Relaxed structures from a DFT study of O at the coincidence interface of Ir(111) with O-terminated α-quartz SiO2(0001)

They can include metastable forms and reference structures, such as a clean host or a free molecule. Learned potentials proposed many of the starting structures, and made any amorphous part.

A periodic cell (Ir78O49Si20), relaxed in r2SCAN with the first 25 atoms held:
147
Lattice="9.5154 2.3545 0 -6.7967 7.0634 0 0.8996 0.0481 23.8872" pbc="T T T"
Ir -0.681 1.996 0.01
Ir 1.991 2.03 0.013
Ir 4.711 2.02 0.024
Ir 7.373 2.006 0.012
Ir -2.09 4.313 0.049
Ir -0.788 6.667 0.036
Ir 4.712 6.738 0.035
Ir 0.621 4.396 0.058
Si 3.661 5.939 20.969
Si 1.976 1.242 21.064
Si 6.921 3.018 21.11
Si -1.114 5.531 21.125
O 3.867 4.544 21.793
O -5.101 6.904 21.824
O 6.925 4.425 21.892
O 2.847 6.952 21.947
O -1.066 4.178 21.991
O 1.692 2.418 22.22
O -1.355 6.789 22.16
O 6.952 1.861 22.285
Ir 4.201 4.455 23.779
Ir -5.232 6.776 23.821
Ir 6.935 4.45 23.862
Ir -2.529 6.747 23.866
Ir 2.864 6.812 23.873
Ir 3.337 1.257 2.138
Ir 4.688 3.612 2.118
Ir 7.426 3.608 2.122
Ir -4.82 5.97 2.139
Ir 0.627 5.973 2.126
Ir 1.992 8.321 2.115
Ir 0.629 1.237 2.191
Ir -0.733 3.592 2.201
Ir 2.008 3.612 2.182
Ir -2.107 5.936 2.209
Ir 6.041 5.942 2.172
Ir 3.33 5.961 2.15
Ir -0.736 8.307 2.228
Ir -2.103 2.813 4.363
Ir 0.63 2.812 4.395
Ir 3.34 2.806 4.376
Ir 6.054 2.81 4.39
Ir 8.78 2.814 4.361
Ir -3.457 5.177 4.385
Ir -0.739 5.164 4.376
Ir 1.981 5.16 4.39
Ir 4.69 5.157 4.385
Ir -4.817 7.516 4.375
Ir -2.094 7.523 4.411
Ir 0.626 7.524 4.387
Ir 3.35 7.508 4.402
Ir -0.746 2.034 6.614
Ir 1.98 2.031 6.621
Ir 4.697 2.034 6.614
Ir 7.416 2.036 6.618
Ir -2.099 4.378 6.61
Ir 0.63 4.397 6.606
Ir 3.345 4.383 6.621
Ir 6.049 4.389 6.59
Ir -6.185 6.747 6.583
Ir -3.454 6.738 6.635
Ir -0.723 6.745 6.603
Ir 1.997 6.743 6.582
Ir 4.698 6.744 6.614
Ir 0.6 1.262 8.779
Ir -0.755 3.611 8.787
Ir 4.688 3.587 8.828
Ir 7.421 3.608 8.81
Ir -2.1 5.95 8.842
Ir -4.819 5.958 8.785
Ir 0.637 5.952 8.822
Ir 6.082 5.957 8.802
Ir 1.981 8.271 8.829
Ir 3.326 1.249 8.885
Ir 1.961 3.589 8.889
Ir 3.344 5.911 8.875
Ir -0.742 8.275 8.855
Ir 6.08 2.811 10.938
Ir 8.763 2.769 10.94
Ir 1.891 0.519 10.965
Ir 0.498 2.828 10.999
Ir 3.35 2.828 11.031
Ir 4.825 5.146 10.992
Ir -0.669 5.229 10.956
Ir 1.978 5.159 11.022
Ir -3.569 5.293 11.006
Ir 0.635 7.515 11.034
Ir 3.374 7.492 10.956
Ir -2.097 7.562 11.04
Ir 7.409 4.849 11.75
O -2.064 4.489 12.094
O 0.361 0.218 12.672
O 4.829 7.635 12.764
O -0.424 2.685 12.931
O 5.718 5.175 12.912
O 3.393 2.826 12.986
O 1.953 5.167 12.974
O 0.684 7.489 13.012
O -2.126 7.586 13.009
Si -0.084 1.315 13.8
Si 0.985 6.132 13.849
Si 5.416 6.54 13.836
Si 4.377 1.879 13.862
O 5.707 2.706 14.284
O -0.352 5.328 14.285
O 1.179 1.706 14.673
O 8.24 3.113 14.713
O -2.902 4.838 14.688
O 4.295 6.007 14.822
O 1.756 6.507 15.224
O 3.689 1.449 15.268
Si 6.811 2.868 15.447
Si -1.473 5.108 15.414
Si 2.196 1.228 15.814
Si 3.117 5.972 15.898
O -4.876 6.749 16.196
O -1.203 3.773 16.297
O 6.563 4.157 16.407
O 2.948 4.462 16.429
O -1.446 6.366 16.436
O -0.013 8.616 16.374
O 1.914 2.13 17.116
O 3.493 6.94 17.119
Si 7.404 5.229 17.295
Si -0.65 7.473 17.319
Si 3.989 8.41 17.509
Si 2.429 3.556 17.662
O 2.741 9.279 18.027
O 6.355 6.118 18.142
O 0.6 6.831 18.13
O -1.119 2.177 18.344
O 1.206 4.301 18.408
O -1.734 8.095 18.352
O 3.658 3.27 18.659
O -4.425 5.98 18.685
Si 9.176 3.357 19.101
Si 1.218 5.742 19.15
Si -3.543 4.791 19.334
Si 4.449 2.087 19.412
O 2.754 5.95 19.618
O 0.978 1.561 19.84
O -2.21 5.454 19.953
O 8.23 2.724 20.234
O 5.645 2.814 20.186
O 3.481 1.353 20.484
O 0.333 5.762 20.482
O 5.137 6.44 20.517

A periodic cell (Ir77O49Si20), relaxed in r2SCAN with the first 25 atoms held:
146
Lattice="9.5154 2.3545 0 -6.7967 7.0634 0 0.8996 0.0481 23.8872" pbc="T T T"
Ir -0.681 1.996 0.01
Ir 1.991 2.03 0.013
Ir 4.711 2.02 0.024
Ir 7.373 2.006 0.012
Ir -2.09 4.313 0.049
Ir -0.788 6.667 0.036
Ir 4.712 6.738 0.035
Ir 0.621 4.396 0.058
Si 3.661 5.939 20.969
Si 1.976 1.242 21.064
Si 6.921 3.018 21.11
Si -1.114 5.531 21.125
O 3.867 4.544 21.793
O -5.101 6.904 21.824
O 6.925 4.425 21.892
O 2.847 6.952 21.947
O -1.066 4.178 21.991
O 1.692 2.418 22.22
O -1.355 6.789 22.16
O 6.952 1.861 22.285
Ir 4.201 4.455 23.779
Ir -5.232 6.776 23.821
Ir 6.935 4.45 23.862
Ir -2.529 6.747 23.866
Ir 2.864 6.812 23.873
Ir 3.331 1.272 2.147
Ir 4.675 3.62 2.121
Ir 7.416 3.617 2.123
Ir -4.822 5.982 2.139
Ir 0.622 5.979 2.13
Ir 1.987 8.331 2.121
Ir 0.621 1.25 2.198
Ir -0.742 3.603 2.205
Ir 1.997 3.626 2.185
Ir -2.116 5.944 2.212
Ir 3.322 5.969 2.155
Ir 6.033 5.953 2.18
Ir -0.746 8.318 2.236
Ir 1.956 0.466 4.38
Ir -2.117 2.833 4.366
Ir 0.608 2.832 4.401
Ir 3.317 2.824 4.39
Ir 6.042 2.83 4.394
Ir 8.764 2.834 4.374
Ir -3.474 5.197 4.401
Ir -0.761 5.187 4.394
Ir 1.967 5.203 4.396
Ir 4.689 5.18 4.403
Ir -2.111 7.543 4.422
Ir 0.608 7.543 4.384
Ir 3.325 7.533 4.401
Ir -0.761 2.058 6.636
Ir 1.964 2.064 6.623
Ir 4.68 2.076 6.62
Ir 7.398 2.068 6.636
Ir -2.122 4.401 6.639
Ir 0.602 4.411 6.607
Ir 3.312 4.42 6.58
Ir 6.021 4.421 6.607
Ir -6.206 6.773 6.609
Ir -3.482 6.766 6.64
Ir -0.754 6.778 6.623
Ir 1.952 6.757 6.622
Ir 4.668 6.771 6.63
Ir 0.559 1.271 8.832
Ir 4.63 3.63 8.822
Ir 7.39 3.64 8.806
Ir -4.878 5.997 8.807
Ir -2.132 6.002 8.843
Ir 0.596 6.003 8.85
Ir 6.045 6.001 8.848
Ir 1.928 8.357 8.849
Ir 3.294 1.279 8.877
Ir -0.793 3.612 8.854
Ir 1.938 3.637 8.868
Ir 3.302 5.989 8.908
Ir -0.764 8.344 8.865
Ir 1.863 0.521 10.96
Ir 0.568 2.842 10.978
Ir 3.314 2.858 11
Ir 5.976 2.962 10.956
Ir -0.788 5.237 10.964
Ir 1.94 5.199 11.014
Ir 4.702 5.245 11.011
Ir -3.529 5.27 10.989
Ir -2.155 7.564 11.017
Ir 3.264 7.619 10.993
Ir 0.612 7.494 11.114
Ir -2.168 2.961 11.176
O 7.486 2.29 11.781
O -0.63 2.207 12.504
O 3.307 9.209 12.461
O 6.051 5.226 12.835
O 3.433 2.878 12.944
O 1.886 5.001 12.946
O -3.95 5.426 12.902
O -2.128 7.623 12.963
O 0.572 7.286 13.084
Si -0.152 0.915 13.437
Si 4.334 1.879 13.851
Si 0.947 5.937 13.872
Si 5.656 6.486 13.86
O -0.379 5.096 14.293
O 1.037 1.524 14.352
O 5.635 2.687 14.355
O 8.235 2.762 14.463
O 4.295 5.994 14.559
O -2.84 4.574 15.023
O 3.536 1.396 15.166
O 1.764 6.315 15.215
Si 6.882 2.793 15.363
Si 2.001 1.199 15.604
Si -1.38 5.012 15.556
Si 3.22 5.862 15.754
O -5.046 6.748 16.096
O 6.803 4.179 16.21
O 3.108 4.352 16.31
O 6.834 1.582 16.423
O -1.348 6.395 16.388
O -0.994 3.811 16.56
O 1.719 2.184 16.853
O 3.622 6.813 16.981
Si 7.525 5.134 17.308
Si -0.571 7.461 17.334
Si 4.038 8.295 17.426
Si 2.437 3.478 17.505
O 0.687 6.802 18.104
O 6.435 5.904 18.226
O 2.805 9.022 18.157
O -1.068 1.932 18.288
O 1.294 4.283 18.316
O -1.637 8.003 18.426
O 3.628 3.064 18.505
O -4.262 5.863 18.481
Si 9.221 3.182 19.122
Si 1.255 5.687 19.117
Si -3.491 4.7 19.295
Si 4.472 2.031 19.4
O 2.776 5.906 19.615
O 1.009 1.488 19.806
O -2.205 5.415 19.953
O 5.643 2.84 20.161
O 8.253 2.665 20.292
O 0.329 5.7 20.433
O 3.497 1.356 20.509
O 5.121 6.468 20.496

A periodic cell (Ir78O49Si20), relaxed in r2SCAN with the first 25 atoms held:
147
Lattice="9.5154 2.3545 0 -6.7967 7.0634 0 0.8996 0.0481 23.8872" pbc="T T T"
Ir -0.681 1.996 0.01
Ir 1.991 2.03 0.013
Ir 4.711 2.02 0.024
Ir 7.373 2.006 0.012
Ir -2.09 4.313 0.049
Ir -0.788 6.667 0.036
Ir 4.712 6.738 0.035
Ir 0.621 4.396 0.058
Si 3.661 5.939 20.969
Si 1.976 1.242 21.064
Si 6.921 3.018 21.11
Si -1.114 5.531 21.125
O 3.867 4.544 21.793
O -5.101 6.904 21.824
O 6.925 4.425 21.892
O 2.847 6.952 21.947
O -1.066 4.178 21.991
O 1.692 2.418 22.22
O -1.355 6.789 22.16
O 6.952 1.861 22.285
Ir 4.201 4.455 23.779
Ir -5.232 6.776 23.821
Ir 6.935 4.45 23.862
Ir -2.529 6.747 23.866
Ir 2.864 6.812 23.873
Ir 3.338 1.254 2.137
Ir 4.69 3.607 2.121
Ir 7.426 3.606 2.119
Ir -4.816 5.967 2.138
Ir 0.629 5.968 2.126
Ir 1.992 8.315 2.118
Ir 0.629 1.232 2.193
Ir -0.734 3.588 2.201
Ir 2.008 3.608 2.182
Ir -2.107 5.931 2.21
Ir 6.041 5.938 2.174
Ir 3.329 5.958 2.151
Ir -0.734 8.301 2.227
Ir -2.101 2.801 4.363
Ir 0.63 2.8 4.397
Ir 3.339 2.798 4.378
Ir 6.057 2.8 4.387
Ir 8.783 2.802 4.366
Ir 4.694 5.147 4.389
Ir -3.458 5.167 4.385
Ir -0.736 5.155 4.374
Ir 1.984 5.153 4.392
Ir -4.819 7.506 4.373
Ir -2.093 7.514 4.409
Ir 0.63 7.515 4.385
Ir 3.35 7.497 4.409
Ir -0.738 2.013 6.616
Ir 1.986 2.018 6.624
Ir 4.702 2.021 6.613
Ir 7.419 2.007 6.603
Ir -2.095 4.362 6.607
Ir 0.626 4.374 6.609
Ir 3.34 4.372 6.612
Ir 6.056 4.372 6.595
Ir -6.176 6.725 6.601
Ir -3.445 6.724 6.628
Ir -0.725 6.725 6.595
Ir 1.987 6.718 6.611
Ir 4.705 6.727 6.617
Ir 0.604 1.255 8.794
Ir -0.766 3.579 8.792
Ir 4.693 3.584 8.824
Ir 7.42 3.572 8.783
Ir -2.097 5.934 8.83
Ir 0.635 5.933 8.838
Ir 6.092 5.935 8.806
Ir -4.814 5.953 8.776
Ir -0.74 8.255 8.848
Ir 1.989 8.265 8.849
Ir 3.336 1.238 8.877
Ir 1.969 3.582 8.891
Ir 3.345 5.901 8.878
Ir 6.045 2.77 10.917
Ir 1.914 0.525 10.962
Ir 8.828 2.738 10.989
Ir 0.514 2.846 10.987
Ir 3.378 2.825 11.032
Ir 1.996 5.149 11.03
Ir -0.782 5.188 10.957
Ir 4.821 5.157 10.989
Ir -3.459 5.257 10.986
Ir 0.637 7.474 11.032
Ir 3.409 7.496 10.968
Ir -2.09 7.536 11.053
Ir -2.087 3.127 11.744
O 7.364 3.455 12.167
O 0.416 0.312 12.721
O 4.835 7.698 12.707
O -0.389 2.813 12.922
O 5.767 5.306 12.914
O 3.396 2.839 12.988
O 1.947 5.16 12.976
O 0.728 7.508 13.003
O -2.087 7.622 13.024
Si -0.097 1.433 13.812
Si 0.974 6.135 13.835
Si 5.384 6.641 13.828
Si 4.384 1.907 13.875
O -0.404 5.362 14.206
O 5.681 2.757 14.342
O 1.157 1.817 14.708
O 8.244 3.218 14.749
O -2.925 4.948 14.653
O 4.255 6.099 14.795
O 1.702 6.462 15.244
O 3.671 1.449 15.259
Si -1.488 5.167 15.382
Si 6.816 2.926 15.468
Si 2.179 1.27 15.814
Si 3.1 5.996 15.896
O -4.912 6.788 16.181
O -1.239 3.822 16.257
O 6.825 1.601 16.385
O 6.546 4.199 16.442
O 3.007 4.479 16.43
O -1.407 6.417 16.405
O 1.944 2.153 17.138
O 3.457 6.98 17.11
Si -2.112 2.927 17.293
Si -0.635 7.521 17.313
Si 3.966 8.448 17.501
Si 2.453 3.588 17.663
O 9.523 2.264 18.017
O 6.356 6.173 18.136
O 0.593 6.879 18.154
O -1.101 2.243 18.338
O -1.749 8.133 18.321
O 1.211 4.348 18.363
O 3.654 3.308 18.694
O -4.448 6.007 18.68
Si 9.171 3.403 19.095
Si 1.218 5.768 19.144
Si -3.557 4.827 19.337
Si 4.441 2.101 19.411
O 2.752 5.964 19.619
O 0.976 1.582 19.847
O -2.225 5.483 19.964
O 5.643 2.803 20.194
O 8.223 2.755 20.217
O 3.478 1.348 20.474
O 0.331 5.748 20.476
O 5.132 6.451 20.512

A periodic cell (Ir78O49Si20), relaxed in r2SCAN with the first 25 atoms held:
147
Lattice="9.5154 2.3545 0 -6.7967 7.0634 0 0.8996 0.0481 23.8872" pbc="T T T"
Ir -0.681 1.996 0.01
Ir 1.991 2.03 0.013
Ir 4.711 2.02 0.024
Ir 7.373 2.006 0.012
Ir -2.09 4.313 0.049
Ir -0.788 6.667 0.036
Ir 4.712 6.738 0.035
Ir 0.621 4.396 0.058
Si 3.661 5.939 20.969
Si 1.976 1.242 21.064
Si 6.921 3.018 21.11
Si -1.114 5.531 21.125
O 3.867 4.544 21.793
O -5.101 6.904 21.824
O 6.925 4.425 21.892
O 2.847 6.952 21.947
O -1.066 4.178 21.991
O 1.692 2.418 22.22
O -1.355 6.789 22.16
O 6.952 1.861 22.285
Ir 4.201 4.455 23.779
Ir -5.232 6.776 23.821
Ir 6.935 4.45 23.862
Ir -2.529 6.747 23.866
Ir 2.864 6.812 23.873
Ir 3.341 1.251 2.136
Ir 4.693 3.608 2.124
Ir 7.43 3.607 2.113
Ir -4.81 5.964 2.138
Ir 0.63 5.968 2.124
Ir 3.331 5.956 2.15
Ir 1.996 8.315 2.117
Ir 0.632 1.229 2.191
Ir -0.731 3.586 2.2
Ir 2.008 3.605 2.183
Ir -2.102 5.927 2.21
Ir 6.047 5.935 2.173
Ir -0.732 8.302 2.227
Ir -2.093 2.798 4.363
Ir 0.638 2.798 4.395
Ir 3.346 2.796 4.371
Ir 6.065 2.795 4.387
Ir 8.787 2.802 4.367
Ir 4.696 5.141 4.382
Ir -3.452 5.168 4.386
Ir -0.728 5.151 4.379
Ir 1.99 5.153 4.389
Ir -4.816 7.504 4.371
Ir -2.086 7.513 4.405
Ir 0.633 7.511 4.382
Ir 3.346 7.498 4.405
Ir -0.725 2.017 6.623
Ir 1.99 2.017 6.62
Ir 4.705 2.018 6.621
Ir 7.43 2.02 6.611
Ir -2.09 4.36 6.609
Ir 0.628 4.366 6.615
Ir 3.353 4.363 6.625
Ir 6.071 4.372 6.581
Ir -6.163 6.715 6.596
Ir -3.442 6.716 6.615
Ir -0.716 6.733 6.598
Ir 1.989 6.71 6.608
Ir 4.714 6.701 6.585
Ir -4.808 5.935 8.745
Ir 0.624 1.216 8.803
Ir 3.361 1.237 8.828
Ir -0.736 3.568 8.821
Ir 4.713 3.575 8.805
Ir 7.446 3.572 8.813
Ir -2.08 5.947 8.825
Ir 0.65 5.926 8.83
Ir 6.115 5.927 8.817
Ir -0.717 8.261 8.845
Ir 1.993 8.252 8.841
Ir 1.972 3.553 8.915
Ir 3.351 5.894 8.857
Ir 6.111 2.801 10.932
Ir -3.458 5.239 10.943
Ir -4.792 7.411 10.927
Ir 8.789 2.738 10.956
Ir -0.763 5.185 10.951
Ir 2.008 5.164 11.016
Ir 4.783 5.157 10.959
Ir -2.045 7.535 11.047
Ir 0.638 7.492 11.031
Ir 3.411 7.514 10.957
Ir 0.407 2.886 11.078
Ir 3.501 2.909 11.072
Ir -2.143 2.882 11.341
O 1.936 2.003 11.956
O 4.853 7.683 12.71
O 5.914 5.287 12.826
O 9.225 2.496 12.85
O -0.711 2.732 12.917
O 3.888 3.148 12.984
O 1.988 5.135 12.96
O 0.651 7.426 12.991
O -2.125 7.656 13.014
Si 1.033 6.103 13.843
Si 5.483 6.597 13.772
Si -0.303 1.4 13.851
Si 4.513 1.96 13.881
O -0.271 5.263 14.311
O 5.888 2.621 14.413
O 1.14 1.707 14.475
O -2.833 4.96 14.562
O 4.401 6.015 14.784
O 8.266 3.388 15.089
O 3.646 1.582 15.197
O 1.844 6.541 15.172
Si -1.453 5.147 15.398
Si 2.135 1.314 15.674
Si 6.827 2.938 15.665
Si 3.207 6.021 15.863
O -4.869 6.844 16.147
O -1.311 3.824 16.321
O 3.008 4.534 16.442
O -1.39 6.444 16.37
O 6.861 1.627 16.585
O 6.405 4.207 16.586
O 1.811 2.236 16.953
O 3.561 7.02 17.066
Si 7.339 5.287 17.363
Si -0.616 7.466 17.373
Si 4.008 8.505 17.469
Si 2.44 3.565 17.604
O 9.539 2.284 17.993
O 0.628 6.772 18.133
O 6.316 6.199 18.198
O -1.142 2.239 18.38
O 1.233 4.267 18.413
O -1.717 8.005 18.427
O 3.657 3.169 18.577
O -4.434 6.072 18.68
Si 9.167 3.397 19.094
Si 1.237 5.697 19.16
Si 4.456 2.057 19.417
Si -3.579 4.882 19.366
O 2.775 5.92 19.61
O 0.983 1.57 19.837
O -2.229 5.511 19.977
O 8.228 2.736 20.223
O 5.64 2.823 20.179
O 3.486 1.362 20.51
O 0.341 5.728 20.486
O 5.117 6.514 20.548

A periodic cell (Ir78O49Si20), relaxed in r2SCAN with the first 25 atoms held:
147
Lattice="9.5154 2.3545 0 -6.7967 7.0634 0 0.8996 0.0481 23.8872" pbc="T T T"
Ir -0.681 1.996 0.01
Ir 1.991 2.03 0.013
Ir 4.711 2.02 0.024
Ir 7.373 2.006 0.012
Ir -2.09 4.313 0.049
Ir -0.788 6.667 0.036
Ir 4.712 6.738 0.035
Ir 0.621 4.396 0.058
Si 3.661 5.939 20.969
Si 1.976 1.242 21.064
Si 6.921 3.018 21.11
Si -1.114 5.531 21.125
O 3.867 4.544 21.793
O -5.101 6.904 21.824
O 6.925 4.425 21.892
O 2.847 6.952 21.947
O -1.066 4.178 21.991
O 1.692 2.418 22.22
O -1.355 6.789 22.16
O 6.952 1.861 22.285
Ir 4.201 4.455 23.779
Ir -5.232 6.776 23.821
Ir 6.935 4.45 23.862
Ir -2.529 6.747 23.866
Ir 2.864 6.812 23.873
Ir 3.336 1.251 2.138
Ir 4.685 3.607 2.12
Ir 7.425 3.605 2.12
Ir -4.819 5.966 2.136
Ir 0.625 5.97 2.132
Ir 1.989 8.319 2.118
Ir 0.629 1.23 2.186
Ir -0.735 3.586 2.196
Ir 1.997 3.605 2.186
Ir -2.109 5.93 2.211
Ir 6.043 5.935 2.172
Ir 3.329 5.955 2.152
Ir -0.74 8.305 2.229
Ir -2.11 2.803 4.368
Ir 0.623 2.799 4.393
Ir 3.338 2.8 4.369
Ir 6.055 2.805 4.394
Ir 8.772 2.801 4.372
Ir 4.689 5.148 4.387
Ir -3.463 5.166 4.385
Ir -0.745 5.154 4.377
Ir 1.979 5.154 4.393
Ir -4.825 7.504 4.371
Ir -2.096 7.517 4.409
Ir 0.62 7.511 4.381
Ir 3.339 7.498 4.401
Ir -0.745 2.01 6.598
Ir 1.971 2.016 6.614
Ir 4.683 2.017 6.621
Ir 7.404 2.031 6.636
Ir -2.107 4.354 6.611
Ir 0.61 4.37 6.608
Ir 3.337 4.368 6.617
Ir 6.045 4.37 6.611
Ir -6.189 6.727 6.589
Ir -3.465 6.723 6.618
Ir -0.735 6.733 6.604
Ir 1.979 6.723 6.599
Ir 4.692 6.724 6.612
Ir 0.584 1.237 8.786
Ir -0.774 3.587 8.798
Ir 4.686 3.576 8.834
Ir -4.824 5.944 8.77
Ir 0.623 5.934 8.824
Ir 6.066 5.944 8.814
Ir -2.12 5.953 8.82
Ir -0.731 8.276 8.82
Ir 1.98 8.259 8.827
Ir 3.333 1.241 8.851
Ir 1.944 3.585 8.856
Ir 7.389 3.595 8.898
Ir 3.338 5.903 8.864
Ir 1.918 0.508 10.939
Ir 8.789 2.737 10.946
Ir -0.745 5.155 10.934
Ir 6.049 2.722 11.013
Ir 0.532 2.829 10.986
Ir 3.268 2.832 10.989
Ir 1.977 5.15 11.007
Ir 4.769 5.147 10.978
Ir -3.504 5.249 11.04
Ir 0.678 7.481 11.001
Ir 3.391 7.497 10.956
Ir -2.125 7.59 11.113
Ir -2.116 2.742 11.314
O -2.013 5.924 12.249
O 5.306 1.576 12.756
O 9.509 2.526 12.796
O -0.647 2.726 12.826
O 5.886 5.245 12.827
O 4.791 7.625 12.757
O 3.17 2.983 12.948
O 1.999 5.185 12.951
O 0.692 7.432 12.965
Si -0.399 1.386 13.79
Si 5.478 6.547 13.793
Si 4.264 2.245 13.851
Si 1.048 6.131 13.853
O -0.239 5.3 14.382
O -2.811 4.871 14.578
O 0.859 1.716 14.719
O 7.828 3.337 14.653
O 3.473 1.205 14.812
O 5.213 3.135 14.792
O 4.43 6.014 14.856
O 1.875 6.579 15.169
Si -1.443 5.087 15.423
Si 2.077 1.2 15.633
Si 6.585 3.001 15.626
Si 3.203 6.024 15.886
O -4.945 6.751 16.141
O -1.256 3.734 16.297
O -0.115 8.597 16.291
O 3.018 4.513 16.397
O -1.475 6.337 16.456
O 6.546 4.111 16.788
O 2.068 2.148 16.935
O 3.497 6.984 17.141
Si -0.666 7.46 17.308
Si -2.103 2.951 17.433
Si 3.945 8.481 17.498
Si 2.488 3.56 17.584
O 9.494 2.332 17.969
O 0.613 6.829 18.088
O 6.363 6.275 18.164
O 1.242 4.293 18.314
O -1.726 8.086 18.36
O -1.073 2.351 18.507
O 3.665 3.257 18.635
O -4.493 6.078 18.705
Si 9.171 3.417 19.121
Si 1.225 5.716 19.1
Si 4.451 2.086 19.411
Si -3.588 4.906 19.364
O 2.745 5.928 19.619
O 1.008 1.563 19.827
O -2.266 5.551 20.007
O 8.235 2.732 20.231
O 5.65 2.817 20.178
O 0.307 5.708 20.413
O 3.486 1.367 20.494
O 5.116 6.485 20.517

A periodic cell (Ir78O49Si20), relaxed in r2SCAN with the first 25 atoms held:
147
Lattice="9.5154 2.3545 0 -6.7967 7.0634 0 0.8996 0.0481 23.8872" pbc="T T T"
Ir -0.681 1.996 0.01
Ir 1.991 2.03 0.013
Ir 4.711 2.02 0.024
Ir 7.373 2.006 0.012
Ir -2.09 4.313 0.049
Ir -0.788 6.667 0.036
Ir 4.712 6.738 0.035
Ir 0.621 4.396 0.058
Si 3.661 5.939 20.969
Si 1.976 1.242 21.064
Si 6.921 3.018 21.11
Si -1.114 5.531 21.125
O 3.867 4.544 21.793
O -5.101 6.904 21.824
O 6.925 4.425 21.892
O 2.847 6.952 21.947
O -1.066 4.178 21.991
O 1.692 2.418 22.22
O -1.355 6.789 22.16
O 6.952 1.861 22.285
Ir 4.201 4.455 23.779
Ir -5.232 6.776 23.821
Ir 6.935 4.45 23.862
Ir -2.529 6.747 23.866
Ir 2.864 6.812 23.873
Ir 3.333 1.254 2.137
Ir 4.683 3.612 2.116
Ir 7.422 3.607 2.118
Ir -4.82 5.969 2.136
Ir 0.622 5.971 2.127
Ir 1.988 8.318 2.118
Ir 0.625 1.232 2.196
Ir -0.737 3.586 2.2
Ir 2.002 3.607 2.183
Ir -2.111 5.931 2.211
Ir 6.038 5.94 2.175
Ir 3.325 5.96 2.156
Ir -0.742 8.305 2.229
Ir -2.111 2.805 4.365
Ir 0.618 2.809 4.401
Ir 3.331 2.803 4.374
Ir 6.047 2.805 4.388
Ir 8.767 2.81 4.371
Ir 4.682 5.149 4.388
Ir -3.463 5.167 4.39
Ir -0.747 5.155 4.381
Ir 1.971 5.156 4.387
Ir -4.832 7.511 4.375
Ir -2.096 7.518 4.412
Ir 0.616 7.514 4.381
Ir 3.329 7.498 4.4
Ir -0.755 2.02 6.627
Ir 1.964 2.026 6.623
Ir 4.676 2.031 6.615
Ir 7.396 2.026 6.619
Ir -2.114 4.371 6.628
Ir 0.611 4.381 6.621
Ir 3.33 4.381 6.624
Ir 6.037 4.379 6.588
Ir -6.195 6.721 6.58
Ir -3.483 6.739 6.594
Ir -0.752 6.743 6.611
Ir 1.964 6.718 6.618
Ir 4.691 6.73 6.607
Ir 0.595 1.253 8.784
Ir -0.778 3.594 8.813
Ir 4.664 3.578 8.822
Ir 7.402 3.592 8.82
Ir 6.078 5.94 8.837
Ir -4.838 5.957 8.758
Ir -2.125 5.962 8.82
Ir 1.939 8.265 8.805
Ir 3.308 1.245 8.872
Ir 1.931 3.595 8.92
Ir 0.598 5.934 8.853
Ir 3.332 5.913 8.863
Ir -0.765 8.273 8.856
Ir 8.754 2.735 10.911
Ir 6.06 2.791 10.945
Ir 3.35 7.525 10.915
Ir 1.906 0.484 10.954
Ir 0.544 2.699 11.038
Ir 3.349 2.817 11.027
Ir -3.509 5.247 10.966
Ir -0.933 5.224 11.001
Ir 4.754 5.172 10.983
Ir -2.11 7.538 11.05
Ir 2.144 5.252 11.104
Ir 0.595 7.519 11.055
Ir -2.163 2.804 11.263
O 0.551 4.439 11.98
O 9.774 2.4 12.671
O -0.685 2.473 12.805
O 5.954 5.234 12.815
O -4.372 5.361 12.803
O 3.381 2.854 12.976
O 2.473 5.541 13.032
O 0.651 7.444 13.03
O -2.111 7.621 13.017
Si -0.189 1.205 13.74
Si 5.718 6.571 13.804
Si 4.365 1.913 13.857
Si 1.289 6.24 13.913
O 5.671 2.767 14.303
O 1.113 1.668 14.538
O -2.452 4.796 14.464
O 0.133 5.267 14.526
O 8.212 3.035 14.751
O 4.689 6.092 14.931
O 3.64 1.478 15.235
O 2.119 6.772 15.2
Si -1.182 5.069 15.433
Si 6.775 2.896 15.475
Si 2.125 1.284 15.728
Si 3.397 6.065 15.895
O -4.895 6.821 16.201
O 6.727 1.591 16.402
O -1.092 3.749 16.367
O 6.584 4.203 16.418
O 3.075 4.549 16.363
O -1.353 6.346 16.421
O 1.844 2.266 16.969
O 3.684 6.949 17.201
Si -2.085 2.901 17.323
Si -0.648 7.483 17.341
Si 4.04 8.473 17.538
Si 2.469 3.629 17.559
O 2.747 9.286 18.042
O 6.382 6.187 18.124
O 0.626 6.907 18.162
O 1.248 4.381 18.304
O -1.164 2.169 18.413
O -1.763 8.058 18.364
O 3.653 3.245 18.584
O -4.376 6.08 18.719
Si 9.171 3.352 19.125
Si 1.231 5.769 19.133
Si -3.542 4.833 19.331
Si 4.442 2.095 19.394
O 2.758 5.951 19.624
O 0.983 1.567 19.837
O -2.214 5.472 19.969
O 5.657 2.821 20.155
O 8.249 2.703 20.269
O 3.481 1.392 20.494
O 0.33 5.725 20.459
O 5.128 6.453 20.492
